Relaxed point defects in CsCuAl2Se4 (Ima2)

Each is one defect in a periodic cell, named by the atoms that it adds and removes. Nearby atoms may have rearranged, and its site needn't be the most stable one. Unless it was free, the lattice is the bulk crystal's, which may come from another functional.

Al in place of one Cs atom (Al13Cs5Cu6Se24, charge +1, atomic moments summing to 0.5 μB), loosely relaxed in r2SCAN:
48
Lattice="0 0 10.8248 -7.7965 9.0149 5.4124 -7.7965 -9.0149 5.4124" pbc="T T T"
Se -1.432 -1.433 1.571
Al -0.109 -0.037 2.958
Se -1.469 1.525 4.17
Cu -7.435 -2.726 5.389
Cu -7.789 3.08 5.518
Cu -7.763 -8.968 5.704
Al -6.326 -4.896 6.415
Cs -3.93 1.382 6.865
Se -8.86 -4.483 6.951
Se -1.38 -1.532 7.016
Se -9.182 1.59 6.972
Se -6.374 4.451 7.019
Se -6.311 -1.563 7.132
Al -7.832 0.041 8.156
Al -7.794 5.999 8.162
Al -7.807 -6.069 8.445
Al -7.81 3.042 8.371
Al -7.702 -2.941 8.515
Se -9.225 -1.44 9.492
Se -6.433 1.433 9.51
Se -9.192 4.607 9.526
Se -6.348 -4.561 9.605
Se -1.344 1.467 9.561
Cu -7.803 -6.016 11.033
Cu -7.817 0.016 10.993
Cu -7.767 6.039 10.977
Cs -11.671 -1.463 12.224
Cs -3.915 1.552 12.165
Se -6.381 -1.458 12.399
Se -9.198 1.433 12.431
Se -6.343 4.633 12.431
Se -9.219 -4.572 12.468
Se -14.148 1.572 12.465
Al -7.844 -2.942 13.499
Al -7.789 3.046 13.524
Al -7.808 -6.035 13.761
Al -7.751 0.062 13.752
Al -7.793 6.037 13.787
Se -6.252 -4.447 14.804
Se -9.204 4.446 14.847
Se -14.202 -1.495 14.868
Se -6.36 1.608 14.887
Se -9.114 -1.545 14.954
Cs -11.669 -1.379 17.57
Cs -11.581 4.532 17.562
Se -14.171 1.599 17.849
Al -15.582 -0.003 18.988
Se -14.194 -1.379 20.368

Al in place of one Cu atom (Al13Cs6Cu5Se24, charge +2), loosely relaxed in r2SCAN:
48
Lattice="0 0 10.8248 -7.7965 9.0149 5.4124 -7.7965 -9.0149 5.4124" pbc="T T T"
Al -0.002 0.002 0.129
Se -1.321 -1.345 1.601
Al -0.005 0 3.203
Se -1.458 1.59 4.138
Cu -7.779 -3.006 5.559
Cu -7.82 3.005 5.558
Cs -4.007 1.446 6.769
Se -1.451 -1.569 6.926
Se -9.242 -4.445 6.957
Se -6.381 -1.575 6.995
Se -9.214 1.575 6.996
Se -6.355 4.447 6.953
Al 0.001 0.001 7.894
Al -7.796 0.001 8.133
Al -7.923 -5.979 8.158
Al -7.673 5.978 8.157
Al -7.789 -3.006 8.322
Al -7.807 3.009 8.32
Se -6.415 -4.644 9.42
Se -9.18 4.645 9.423
Se -9.165 -1.451 9.485
Se -1.319 1.362 9.482
Se -6.428 1.456 9.483
Cu -7.805 -5.979 10.971
Cu -7.793 0.002 10.974
Cu -7.787 5.981 10.97
Cs -3.925 -4.489 12.15
Cs -11.553 -1.655 12.187
Cs -4.04 1.671 12.185
Cs -11.667 4.496 12.152
Se -6.384 -1.441 12.416
Se -14.275 1.344 12.429
Se -9.204 1.442 12.417
Se -9.181 -4.633 12.493
Se -6.413 4.634 12.489
Al -7.762 -3.004 13.581
Al -7.831 3.007 13.582
Al -7.674 -5.988 13.749
Al -7.916 5.988 13.75
Al -7.793 0.001 13.763
Se -6.344 -4.451 14.929
Se -9.165 -1.584 14.913
Se -6.426 1.587 14.913
Se -9.251 4.454 14.929
Se -14.139 -1.586 14.96
Cs -11.585 -1.449 17.594
Se -14.141 1.571 17.748
Se -14.276 -1.36 20.313

Al in place of one Cu atom (Al13Cs6Cu5Se24, charge +1, atomic moments summing to 0.4 μB), relaxed in r2SCAN:
48
Lattice="0 0 10.8248 -7.7965 9.0149 5.4124 -7.7965 -9.0149 5.4124" pbc="T T T"
Se -1.393 -1.58 1.915
Se -1.419 1.579 4.146
Cu -7.814 -3.028 5.505
Cu -7.843 3.033 5.589
Cs -4.002 1.445 6.69
Se -6.387 -1.607 6.923
Se -1.442 -1.562 6.897
Se -9.218 -4.473 6.961
Se -9.195 1.548 7.035
Se -6.37 4.411 7.04
Al -7.867 -6.042 8.123
Al -7.765 -0.052 8.116
Al -7.75 -3.049 8.293
Al -7.741 2.918 8.385
Al -7.679 5.881 8.363
Al -7.809 8.924 8.637
Se -1.425 1.606 9.173
Se -6.32 -4.663 9.337
Se -9.1 -1.492 9.501
Se -6.328 1.339 9.453
Se -9.076 4.421 9.654
Cu -7.713 -5.965 10.883
Cu -7.74 -0.003 10.984
Al -0.523 0.079 11.017
Cu -7.711 5.956 11.045
Cs -11.662 -1.666 12.149
Cs -11.692 4.478 12.105
Se -9.096 -4.433 12.22
Cs -3.977 1.669 12.175
Se -14.384 1.25 12.375
Se -9.152 1.479 12.391
Se -6.299 -1.356 12.454
Se -6.338 4.7 12.639
Al -7.853 -8.911 13.287
Al -7.704 -5.9 13.522
Al -7.736 -2.937 13.502
Al -7.811 3.052 13.601
Al -7.787 0.036 13.768
Al -7.933 6.068 13.812
Se -6.387 -4.437 14.838
Se -9.184 -1.571 14.858
Se -6.441 1.615 14.944
Se -9.27 4.464 14.927
Se -14.078 -1.604 15.039
Cs -11.64 4.547 17.642
Cs -11.595 -1.447 17.666
Se -14.089 1.569 17.676
Se -14.508 -1.222 20.43

One interstitial Cs atom (Al32Cs17Cu16Se64, charge +1), relaxed in r2SCAN:
129
Lattice="0 -12.0199 10.8248 0 12.0199 10.8248 -15.5931 0 10.8248" pbc="T T T"
Al -0.023 -3 2.725
Se -1.377 1.57 4.081
Cu -0.021 -3.02 5.542
Cs -3.898 1.518 6.755
Cs -3.899 -4.163 6.884
Se -6.421 -1.54 6.993
Se -1.372 -1.54 6.992
Se -1.39 4.444 6.992
Al -0.024 -5.999 8.145
Al -7.835 0.016 8.135
Al -7.811 -2.993 8.348
Al -7.813 3.013 8.341
Al -0.018 -9.026 8.356
Se -6.424 -4.55 9.511
Se -1.375 -4.548 9.509
Se -9.211 -1.43 9.481
Se -6.423 1.434 9.469
Se -1.373 1.435 9.468
Se -1.372 7.448 9.477
Cu -7.808 -6.016 10.978
Cu -15.548 0.004 10.97
Cu -7.797 -0.011 10.962
Cu -7.799 6.013 10.963
Cu 0.001 6.021 10.963
Cs -3.897 1.249 12.026
Cs -3.9 7.872 12.045
Cs -3.898 -10.392 12.204
Cs -3.9 -4.553 12.208
Cs -11.681 -1.548 12.18
Cs -11.697 4.457 12.197
Se -6.408 -7.455 12.414
Se -1.388 -7.455 12.413
Se -9.22 -4.582 12.423
Se -6.402 -1.47 12.392
Se -1.393 -1.467 12.39
Se -14.163 1.432 12.43
Se -9.171 1.433 12.434
Se -6.356 4.572 12.384
Se -1.437 4.572 12.383
Se -1.391 10.605 12.403
Al -7.753 3 13.541
Al -0.038 3.002 13.541
Al -7.774 9.02 13.547
Al -7.813 -9.017 13.559
Al -7.81 -3.021 13.558
Al -15.578 3.002 13.558
Al -7.769 6.013 13.743
Al -0.025 6.014 13.741
Al -7.81 -6.019 13.767
Al -15.578 0.006 13.771
Al -7.755 -0.009 13.758
Al -0.038 -0.008 13.756
Se -6.42 -10.448 14.907
Se -9.204 -7.584 14.902
Se -6.418 -4.451 14.902
Se -1.381 -4.453 14.9
Se -14.211 -1.593 14.898
Se -9.169 -1.553 14.9
Se -6.317 1.575 14.871
Se -1.477 1.577 14.868
Se -14.188 4.434 14.903
Se -9.121 4.43 14.904
Se -6.346 7.573 14.875
Se -1.448 7.571 14.878
Cs -3.897 4.539 15.088
Cu -7.812 -9.01 16.384
Cu -7.808 -3.02 16.381
Cu -15.579 3.004 16.383
Cu -7.689 3.015 16.377
Cu -0.1 3.014 16.373
Cu -7.769 9.006 16.362
Cs -11.701 -7.469 17.588
Cs -3.899 -4.618 17.559
Cs -11.694 -1.449 17.571
Cs -11.691 4.55 17.588
Cs -3.897 1.097 17.691
Se -9.234 -10.435 17.823
Se -6.407 -7.574 17.817
Se -14.215 -4.45 17.805
Se -9.224 -4.444 17.819
Se -6.404 -1.595 17.835
Se -1.393 -1.594 17.834
Se -14.154 1.587 17.824
Se -9.145 1.582 17.782
Se -14.168 7.576 17.817
Se -9.17 7.571 17.8
Se -6.325 4.439 17.879
Se -1.469 4.438 17.875
Al -7.812 -6.009 18.955
Al -15.552 0.018 18.959
Al -7.801 -0.008 18.965
Al -15.58 6.012 18.953
Al -7.774 6.02 18.97
Al -15.576 -2.992 19.175
Al -7.831 -3.011 19.177
Al -15.575 3.014 19.168
Al -7.776 2.993 19.183
Al -15.559 9.009 19.176
Se -14.217 -7.442 20.293
Se -9.196 -7.438 20.314
Se -6.427 -4.573 20.304
Se -14.176 -1.427 20.307
Se -9.216 -1.427 20.302
Se -6.412 1.414 20.333
Se -1.383 1.415 20.33
Se -14.195 4.586 20.315
Se -9.174 4.575 20.292
Se -14.172 10.594 20.3
Cu -15.587 -6.008 21.8
Cu -15.589 -0.005 21.786
Cu -7.843 0.007 21.797
Cs -11.707 -1.546 23.005
Cs -11.692 4.455 23.021
Se -14.172 -4.582 23.248
Se -9.182 -4.575 23.245
Se -6.405 -1.414 23.228
Se -14.207 7.448 23.245
Se -14.213 1.435 23.259
Se -9.228 1.433 23.256
Al -15.582 -3.02 24.383
Al -15.58 -6.021 24.592
Al -7.811 0.007 24.595
Se -14.222 -1.553 25.726
Se -9.179 -1.593 25.72
Se -14.264 4.433 25.728
Cu -15.586 -3.023 27.202
Cs -11.694 -1.45 28.394
Se -14.242 1.583 28.606
Al -15.588 -0.007 29.788

One interstitial Cu atom (Al32Cs16Cu17Se64, charge +1), relaxed in r2SCAN:
129
Lattice="0 -12.0199 10.8248 0 12.0199 10.8248 -15.5931 0 10.8248" pbc="T T T"
Cu -0.004 0.004 0.15
Al -0.005 -3.004 2.724
Al 0.001 3.001 2.725
Al -0.001 -0.002 2.937
Se -1.392 1.571 4.07
Cu -0.005 -3.01 5.554
Cs -3.841 -4.517 6.763
Cs -3.877 1.493 6.759
Se -6.376 -1.58 6.965
Se -1.407 -1.57 6.999
Se -1.399 4.443 6.995
Al -0.008 -6.01 8.14
Al -7.802 -0.007 8.111
Al -0.002 0 8.137
Al -7.74 -3.003 8.332
Al -7.797 2.998 8.334
Al -0.007 -9.014 8.353
Al 0 -3.005 8.351
Al -0.001 3.006 8.351
Se -9.175 -1.474 9.448
Se -6.383 -4.563 9.513
Se -1.391 -4.574 9.494
Se -6.415 1.411 9.467
Se -1.395 1.432 9.48
Se -1.394 7.444 9.481
Cu -7.801 6.018 10.92
Cu -7.794 -6.005 11.005
Cu -7.798 -0.009 10.963
Cu -0.002 0.004 10.968
Cu -0.011 6.015 10.974
Cs -3.861 7.571 12.148
Cs -3.888 -10.464 12.179
Cs -3.875 -4.466 12.202
Cs -11.706 -1.56 12.176
Cs -3.872 1.515 12.156
Se -6.393 -7.449 12.423
Se -1.402 -7.445 12.414
Se -9.201 -4.571 12.424
Se -6.4 -1.42 12.423
Se -1.403 -1.44 12.411
Se -14.183 1.431 12.414
Se -9.189 1.462 12.43
Se -6.381 4.566 12.364
Se -1.417 4.574 12.414
Se -1.412 10.586 12.413
Al -7.752 3.002 13.541
Al -7.798 -9.022 13.56
Al -7.798 -2.999 13.562
Al -0.008 3.006 13.552
Al -7.805 6.009 13.625
Al -7.796 -6.01 13.78
Al -7.796 0.007 13.779
Al 0 -0.002 13.762
Al -0.009 6.009 13.762
Se -6.405 -10.46 14.904
Se -9.191 -7.587 14.899
Se -6.404 -4.433 14.902
Se -1.383 -4.442 14.902
Se -14.204 -1.575 14.895
Se -9.191 -1.559 14.904
Se -6.389 1.594 14.911
Se -1.397 1.569 14.894
Se -14.193 4.432 14.892
Se -9.202 4.487 14.889
Se -6.408 7.517 14.904
Se -1.402 7.584 14.89
Cu -7.797 -9.014 16.379
Cu -7.799 -3 16.378
Cu -15.59 3.001 16.378
Cu -7.792 3.017 16.374
Cu -0.01 3 16.385
Cu -7.792 5.963 16.377
Cu -7.797 9.033 16.369
Cs -11.71 -7.46 17.584
Cs -3.884 -4.562 17.586
Cs -11.721 -1.491 17.582
Cs -3.85 1.38 17.581
Cs -11.75 4.52 17.591
Se -9.207 -10.46 17.81
Se -6.388 -7.586 17.818
Se -14.196 -4.444 17.822
Se -9.205 -4.439 17.813
Se -6.385 -1.563 17.809
Se -1.4 -1.571 17.826
Se -14.187 1.57 17.826
Se -9.207 1.583 17.788
Se -1.417 4.438 17.83
Se -6.37 4.487 17.824
Se -9.2 7.516 17.805
Se -14.179 7.581 17.833
Al -7.797 -6.011 18.938
Al -7.79 0.003 18.935
Al -0.002 0 18.973
Al -15.591 6.011 18.966
Al -7.79 6.008 19.082
Al -7.8 -3 19.154
Al -7.845 2.994 19.167
Al -15.589 9.015 19.179
Se -14.204 -7.441 20.305
Se -9.19 -7.447 20.291
Se -6.407 -4.571 20.291
Se -14.202 -1.43 20.306
Se -9.181 -1.414 20.287
Se -1.395 1.435 20.318
Se -6.415 1.459 20.282
Se -14.208 4.577 20.321
Se -9.2 4.564 20.339
Se -14.203 10.587 20.32
Cu -15.59 -6.009 21.797
Cu -7.797 -0.01 21.792
Cs -11.74 -7.574 22.967
Cs -11.721 -1.513 22.983
Cs -11.719 4.466 23.026
Se -14.179 -4.577 23.239
Se -9.225 -4.561 23.195
Se -14.192 1.439 23.237
Se -9.192 1.416 23.244
Se -14.192 7.443 23.24
Se -6.409 -1.474 23.266
Al -15.589 -3.009 24.376
Al -7.851 -3.007 24.382
Al -15.585 -6.012 24.588
Al -7.798 -0.008 24.605
Se -14.199 -1.573 25.719
Se -9.213 -1.586 25.74
Se -14.214 4.438 25.728
Cu -15.586 -3.008 27.209
Cs -11.749 -1.39 28.407
Se -14.194 1.57 28.653

One Cu vacancy (Al32Cs16Cu15Se64, charge -1), relaxed in r2SCAN:
127
Lattice="0 -12.0199 10.8248 0 12.0199 10.8248 -15.5931 0 10.8248" pbc="T T T"
Al -0.053 -2.99 2.776
Se -1.372 1.563 4.099
Cu -0.01 3.01 5.575
Cs -3.855 1.459 6.737
Se -6.391 -1.573 7.003
Se -1.406 -1.571 7.019
Se -1.425 4.43 7.02
Al -7.799 -0.004 8.14
Al 0 0.001 8.147
Al 0 6.012 8.119
Al -0.06 -9.027 8.314
Al -7.794 3.004 8.346
Al -7.799 -3.005 8.352
Al 0.001 3.01 8.357
Se -6.407 -4.577 9.49
Se -1.385 -4.586 9.486
Se -9.194 -1.434 9.486
Se -6.398 1.429 9.477
Se -1.393 1.437 9.491
Se -1.353 7.461 9.461
Cu -7.799 -6.015 10.973
Cu -0.001 -6.037 10.981
Cu -7.794 -0.008 10.964
Cu -0.001 0.006 10.967
Cu -7.798 6.004 10.967
Cs -3.772 -10.542 12.159
Cs -3.863 -4.514 12.173
Cs -11.816 -1.477 12.158
Cs -3.876 1.562 12.178
Cs -11.791 4.351 12.183
Cs -3.798 7.668 12.184
Se -6.388 -7.445 12.414
Se -9.206 -4.574 12.413
Se -6.388 -1.436 12.414
Se -1.406 -1.437 12.402
Se -9.196 1.436 12.404
Se -14.188 1.459 12.445
Se -6.385 4.578 12.412
Se -1.396 4.581 12.416
Se -1.4 10.562 12.444
Se -1.381 -7.459 12.453
Al -7.795 -9.015 13.547
Al -7.8 -3.004 13.549
Al -0.002 -3.006 13.544
Al -7.793 3.006 13.546
Al -7.801 9.015 13.546
Al -15.537 2.99 13.602
Al -15.59 0 13.697
Al -7.797 -6.008 13.76
Al -0.007 -6.007 13.786
Al -7.797 0.002 13.759
Al 0.001 -0.001 13.752
Al -7.796 6.011 13.756
Se -6.397 -10.446 14.886
Se -9.191 -7.583 14.894
Se -6.405 -4.434 14.896
Se -1.41 -4.419 14.887
Se -14.216 -1.564 14.922
Se -9.197 -1.57 14.886
Se -6.405 1.573 14.897
Se -1.388 1.569 14.883
Se -9.191 4.437 14.887
Se -6.403 7.585 14.889
Se -14.208 4.491 14.966
Se -1.381 7.528 14.964
Cu -7.792 -9.013 16.376
Cu -15.583 -3.006 16.395
Cu -7.801 -2.996 16.378
Cu -0.012 -3.005 16.378
Cu -7.799 3.013 16.378
Cu -7.795 9.017 16.377
Cs -11.75 -7.525 17.603
Cs -3.842 -4.494 17.603
Cs -11.737 -1.46 17.563
Cs -3.827 1.448 17.607
Cs -11.718 4.561 17.593
Cs -3.871 7.457 17.593
Se -9.198 -10.451 17.821
Se -6.39 -7.578 17.825
Se -14.167 -4.427 17.845
Se -9.203 -4.442 17.824
Se -6.394 -1.569 17.825
Se -1.386 -1.565 17.819
Se -14.185 1.572 17.844
Se -9.2 1.572 17.826
Se -6.392 4.44 17.829
Se -1.398 4.491 17.756
Se -14.188 7.528 17.756
Se -9.2 7.579 17.826
Al -15.589 -6.011 18.946
Al -7.798 -6.011 18.965
Al -7.796 0.002 18.966
Al -7.798 6.009 18.968
Al -15.526 9.028 19.138
Al -15.591 -3.008 19.183
Al -7.798 -3.007 19.172
Al -7.792 3.002 19.178
Se -14.236 -7.459 20.289
Se -9.191 -7.448 20.309
Se -6.404 -4.576 20.31
Se -14.201 -1.433 20.318
Se -9.196 -1.433 20.302
Se -6.401 1.43 20.314
Se -1.403 1.455 20.28
Se -14.203 4.586 20.308
Se -9.189 4.573 20.313
Se -14.183 10.564 20.279
Cu -7.802 -0.004 21.791
Cu -15.59 6.039 21.798
Cs -11.714 -1.561 23.002
Cs -11.728 4.514 22.997
Se -14.192 -4.582 23.243
Se -9.207 -4.577 23.235
Se -6.395 -1.436 23.233
Se -14.184 1.436 23.228
Se -9.205 1.436 23.237
Se -14.21 7.458 23.275
Al -15.59 3.005 24.37
Al -7.796 0.001 24.584
Al -15.581 6.006 24.609
Se -14.203 -1.572 25.708
Se -9.19 -1.57 25.72
Se -14.181 4.416 25.712
Cu -15.577 2.994 27.205
Cs -11.761 -1.449 28.429
Se -14.198 1.565 28.647
Al -15.59 0 29.877

One Cs vacancy (Al32Cs15Cu16Se64, charge -1), relaxed in r2SCAN:
127
Lattice="0 -12.0199 10.8248 0 12.0199 10.8248 -15.5931 0 10.8248" pbc="T T T"
Cu -0.01 0.005 0.149
Al -0.014 -3.002 2.73
Al -0.009 0.007 2.928
Se -1.384 1.582 4.07
Cu -0.002 -3.013 5.563
Cs -3.892 1.465 6.755
Se -6.382 -1.566 7.008
Se -1.412 -1.569 7.002
Se -1.409 4.447 7.004
Al -7.788 0.005 8.148
Al -0.008 0 8.143
Al -0.004 6.015 8.141
Al -7.791 -3.002 8.349
Al -0.001 3.008 8.345
Al -0.004 9.021 8.35
Al -0.011 -3.008 8.354
Al -7.796 3.02 8.378
Se -6.404 -4.573 9.491
Se -1.409 -4.566 9.487
Se -9.184 -1.434 9.486
Se -6.393 1.431 9.487
Se -1.397 1.439 9.488
Se -1.394 7.45 9.49
Cu -7.805 -6.015 10.967
Cu -0.02 -5.995 10.985
Cu -7.788 -0.001 10.972
Cu -0.012 0 10.977
Cu -7.774 6.026 10.986
Cs -3.878 -10.458 12.187
Cs -3.883 -4.472 12.182
Cs -11.695 -1.414 12.189
Cs -3.92 1.559 12.186
Cs -3.911 7.547 12.182
Se -6.4 -7.448 12.416
Se -1.406 -7.449 12.42
Se -9.197 -4.57 12.417
Se -6.371 -1.445 12.416
Se -1.424 -1.428 12.424
Se -14.19 1.413 12.409
Se -9.196 1.415 12.407
Se -6.386 4.573 12.42
Se -1.396 4.573 12.415
Se -1.425 10.575 12.416
Al -0.014 -3.013 13.548
Al -15.562 3.01 13.536
Al -7.824 3.009 13.535
Al -7.779 9.009 13.546
Al -7.803 -9.016 13.563
Al -7.784 -3.002 13.553
Al -7.799 -6.009 13.768
Al -7.786 0.008 13.752
Al -0.011 -0.002 13.77
Al -7.814 6.004 13.762
Se -6.399 -10.441 14.904
Se -9.193 -7.579 14.908
Se -6.399 -4.442 14.901
Se -1.389 -4.449 14.908
Se -14.217 -1.575 14.9
Se -9.175 -1.574 14.897
Se -6.408 1.58 14.892
Se -1.398 1.577 14.904
Se -14.18 4.429 14.874
Se -9.204 4.428 14.875
Se -6.403 7.574 14.906
Se -1.399 7.577 14.9
Cu -7.796 -9.011 16.393
Cu -7.798 -3.007 16.387
Cu -0.012 -3.007 16.384
Cu -15.577 3.034 16.369
Cu -7.806 3.032 16.368
Cu -0.004 3.005 16.396
Cu -7.783 9.017 16.382
Cs -11.695 4.551 17.5
Cs -3.896 -4.557 17.583
Cs -11.695 -1.474 17.588
Cs -3.906 1.465 17.579
Cs -3.897 7.464 17.587
Cs -11.692 -7.473 17.696
Se -9.194 -10.446 17.841
Se -6.392 -7.578 17.834
Se -14.197 -4.445 17.841
Se -9.19 -4.446 17.84
Se -6.383 -1.569 17.825
Se -1.414 -1.564 17.83
Se -14.197 1.566 17.825
Se -9.191 1.564 17.822
Se -6.386 4.444 17.831
Se -1.403 4.444 17.836
Se -14.192 7.585 17.829
Se -9.195 7.583 17.825
Al -15.588 -6.024 19.001
Al -7.797 -6.024 19.001
Al -7.79 -0.002 18.967
Al -0.01 0.006 18.973
Al -7.793 6.013 18.965
Al -15.59 -8.999 19.203
Al -7.782 -3.009 19.178
Al -7.794 3.004 19.169
Se -6.384 -4.566 20.311
Se -14.212 -1.433 20.316
Se -9.178 -1.437 20.315
Se -6.401 1.435 20.313
Se -1.403 1.434 20.312
Se -14.194 4.582 20.296
Se -9.197 4.578 20.294
Se -14.206 10.589 20.312
Se -14.215 -7.445 20.362
Se -9.17 -7.445 20.362
Cu -7.788 -0.007 21.8
Cu -15.588 6.014 21.792
Cs -11.695 -1.693 23.013
Cs -11.695 4.465 23.003
Se -14.204 -4.558 23.238
Se -9.183 -4.556 23.237
Se -6.369 -1.426 23.246
Se -14.19 1.429 23.248
Se -9.198 1.427 23.246
Se -14.192 7.451 23.243
Al -15.589 3.005 24.389
Al -15.571 -6.017 24.587
Al -7.782 -0.001 24.593
Al -15.589 6.011 24.593
Se -14.214 -1.57 25.728
Se -9.173 -1.569 25.726
Se -14.199 4.441 25.736
Cs -11.695 -1.439 28.409
Se -14.195 1.574 28.666
